Relaxed surfaces of La2GaScO6 (P21/c)

Miller indices refer to the conventional cell with roughly a = 8.0 Å, b = 5.6 Å, c = 5.6 Å, beta = 90.1°. A slab's termination, or an adsorbate's site, needn't be the most stable one. Unless it was free, the lattice is the bulk crystal's, which may come from another functional.

A (001) slab (4 Ga, 8 La, 24 O and 4 Sc atoms), relaxed in r2SCAN:
40
Lattice="5.6185 0 0 0 7.9092 0 0 0 26.6509" pbc="T T F"
O 3.731 4.033 8.134
O 3.842 7.775 8.173
La 2.941 1.938 8.878
O 0.452 6.035 8.868
O 5.366 1.904 9.142
Sc 5.502 4.049 9.063
La 2.823 5.967 9.198
Ga 5.451 7.82 9.2
O 1.675 3.646 10.14
O 1.593 0.297 10.216
O 4.563 4.285 10.79
O 4.468 7.564 10.836
La 0.12 1.921 11.643
O 2.387 5.987 11.782
O 3.256 1.883 11.919
Sc 2.816 3.961 11.865
Ga 2.809 7.873 11.875
La 5.615 5.967 12.208
O 1.232 0.301 13.076
O 1.163 3.593 13.051
O 3.972 4.26 13.6
O 4.041 7.552 13.575
La 2.806 1.886 14.443
O 0.447 5.969 14.732
Sc 0.007 3.892 14.786
Ga 0 7.888 14.776
O 5.196 1.866 14.869
La 2.929 5.931 15.008
O 1.658 0.288 15.815
O 1.754 3.568 15.861
O 4.403 7.555 16.435
O 4.484 4.207 16.511
Ga 2.641 0.032 17.45
La 0.014 1.886 17.453
O 2.557 5.949 17.509
Sc 2.692 3.804 17.588
O 3.262 1.817 17.783
La 0.132 5.915 17.773
O 1.032 0.077 18.478
O 0.922 3.82 18.517

A (211) slab (8 Ga, 16 La, 48 O and 8 Sc atoms), relaxed in r2SCAN:
80
Lattice="7.9803 0 0 -0.0463 11.2196 0 0 0 26.6616" pbc="T T F"
O 1.895 10.572 8.136
O 5.885 3.347 8.161
O 1.968 5.197 8.249
O 5.97 8.618 8.213
O 4.078 0.965 9.109
Sc 2.013 1.112 9.068
Sc 6.028 1.58 9.089
O 0.106 1.84 9.099
La 7.961 4.256 9.127
La 0.062 9.501 9.081
La 4.041 9.702 9.09
La 4.037 4.296 9.171
O 4.033 6.812 9.228
Ga 2.052 6.718 9.325
O 0.015 6.955 9.338
Ga 5.975 7.098 9.319
O 2.12 8.492 10.1
O 6.408 10.902 10.091
O 5.991 5.335 10.253
O 2.406 2.954 10.358
O 1.718 0.204 10.798
O 5.795 2.515 10.863
O 5.898 8.02 10.941
O 2.075 5.788 10.987
O 0.024 4.005 11.633
O 4.017 10.195 11.637
La 7.972 1.49 11.813
La 3.875 1.418 11.866
Sc 2.028 9.691 11.892
Sc 6.03 9.819 11.891
Ga 2.038 4.103 11.967
Ga 6.044 4.134 11.966
La 4.127 6.801 11.976
La 0.076 6.862 11.993
O 0.048 9.298 12.083
O 4.061 4.246 12.227
O 1.907 2.444 13.049
O 2.452 8.036 13.049
O 6.35 0.269 13.073
O 6.183 5.766 13.051
O 6.187 3.015 13.612
O 1.745 5.19 13.588
O 5.596 8.643 13.613
O 1.865 10.913 13.611
O 4.033 1.213 14.435
O 0.02 7.381 14.579
Ga 2.05 1.326 14.695
Ga 6.056 1.356 14.695
La -0.009 9.817 14.669
La 3.921 9.878 14.686
La 0.122 3.97 14.849
La 4.219 4.042 14.796
Sc 2.018 6.86 14.771
Sc 6.02 6.988 14.77
O 0.09 1.454 15.029
O 4.031 6.484 15.024
O 2.15 8.659 15.721
O 5.973 10.891 15.674
O 2.299 2.944 15.798
O 6.376 5.256 15.864
O 5.688 2.506 16.303
O 2.103 0.124 16.409
O 1.64 5.777 16.57
O 5.928 8.187 16.562
Ga 2.073 9.581 17.343
O 0.053 9.724 17.324
Ga 5.995 9.961 17.336
O 4.015 9.867 17.434
La 0.134 1.203 17.534
La 4.057 1.163 17.491
O 0.008 3.62 17.563
Sc 2.066 3.88 17.573
Sc 6.081 4.348 17.594
O 4.016 4.494 17.552
La 4.007 6.977 17.572
La 0.006 7.178 17.581
O 6.126 0.263 18.413
O 2.078 8.061 18.449
O 2.209 2.112 18.5
O 6.153 6.107 18.526

A (010) slab (4 Ga, 8 La, 24 O and 4 Sc atoms), relaxed in r2SCAN:
40
Lattice="5.6672 0 0 0.0317 7.9092 0 0 0 26.5697" pbc="T T F"
O 4.733 0.066 8.186
O 4.806 3.912 8.159
O 2.579 6.071 8.666
La 0.114 1.961 9.029
Sc 3.015 4.044 9.035
La 0.066 5.985 9.012
Ga 3.115 7.853 9.134
O 2.681 1.859 9.176
O 1.193 4.134 10.168
O 1.271 7.695 10.382
O 3.905 4.274 10.771
O 4.02 7.551 10.787
O 5.422 1.913 11.382
La 2.909 1.889 11.844
Ga 5.616 0.014 11.878
Sc 5.642 3.926 11.871
La 2.597 5.981 11.864
O 0.107 5.987 12.301
O 1.668 3.576 13.003
O 1.513 0.375 13.129
O 4.347 0.375 13.44
O 4.502 3.576 13.567
O 2.941 5.987 14.268
Ga 2.782 0.014 14.691
La 0.076 1.889 14.726
Sc 2.808 3.926 14.699
La 5.431 5.981 14.706
O 2.588 1.913 15.188
O 1.071 4.274 15.799
O 1.186 7.551 15.783
O 4.104 7.695 16.187
O 4.027 4.134 16.401
O 5.515 1.859 17.394
Ga 0.282 7.853 17.436
La 2.948 1.961 17.541
Sc 0.181 4.044 17.535
La 2.9 5.985 17.558
O 5.412 6.071 17.904
O 1.9 0.066 18.384
O 1.972 3.912 18.411

A (201) slab (8 Ga, 16 La, 48 O and 8 Sc atoms), relaxed in r2SCAN:
80
Lattice="5.6185 0 0 0 13.7952 0 0 0 28.4258" pbc="T T F"
O 0.29 12.303 7.531
O 4.613 5.874 8.014
Sc 0.086 0.08 8.602
La 0.013 3.842 8.599
O 2.25 3.855 8.627
La 5.503 10.452 8.584
O 1.381 8.309 8.771
Ga 0.004 7.121 8.858
O 3.184 10.62 8.86
O 4.591 1.724 8.957
O 1.741 0.689 9.443
O 4.314 8.142 9.741
Sc 2.839 2.39 9.91
La 2.951 5.913 9.963
Ga 2.658 9.238 10.032
O 0.618 5.832 10.104
O 5.186 12.795 10.237
La 2.789 12.47 10.274
O 4.057 3.945 10.722
O 1.162 10.518 10.662
O 1.2 3.082 11.096
O 4.069 10.453 11.481
O 2.303 8.098 11.556
La 0.072 1.119 11.76
O 3.301 1.29 11.84
Sc 0.06 4.696 11.771
La 5.533 8.444 11.935
Ga 5.61 11.616 11.883
O 1.539 12.827 12.284
O 4.514 6.292 12.407
O 1.687 5.391 12.781
O 4.384 12.749 12.982
La 2.8 3.357 13.264
Sc 2.805 7.017 13.292
Ga 2.849 0.147 13.402
O 0.487 10.446 13.372
O 5.198 3.566 13.471
La 2.864 10.675 13.546
O 1.304 1.356 13.85
O 3.958 8.6 14.091
O 1.149 7.786 14.335
O 4.113 1.235 14.576
La 0.055 5.711 14.879
Ga 0.039 2.444 15.024
O 2.388 12.82 14.954
O 3.296 5.94 15.054
Sc 5.615 9.369 15.134
La 5.609 13.029 15.162
O 1.575 3.637 15.444
O 4.496 10.995 15.645
O 1.704 10.094 16.018
O 4.349 3.559 16.142
Ga 2.801 4.77 16.543
La 2.724 7.942 16.49
O 0.492 1.301 16.586
La 2.881 1.472 16.665
Sc 2.869 11.69 16.655
O 1.26 5.933 16.945
O 5.112 8.288 16.87
O 4.009 13.304 17.33
O 1.247 12.441 17.704
O 3.971 5.868 17.764
O 2.377 3.592 18.189
La 5.598 3.916 18.152
O 3.427 10.554 18.322
Ga 5.467 7.148 18.393
Sc 0.03 0.201 18.516
La 0.142 10.474 18.463
O 1.504 8.244 18.685
O 4.551 1.902 18.983
O 1.781 0.867 19.469
O 0.375 5.766 19.566
Ga 2.813 9.265 19.568
O 4.191 8.078 19.655
Sc 2.895 2.511 19.824
La 2.693 5.934 19.842
La 2.822 12.544 19.827
O 5.06 12.531 19.798
O 1.804 10.512 20.412
O 3.099 4.083 20.895
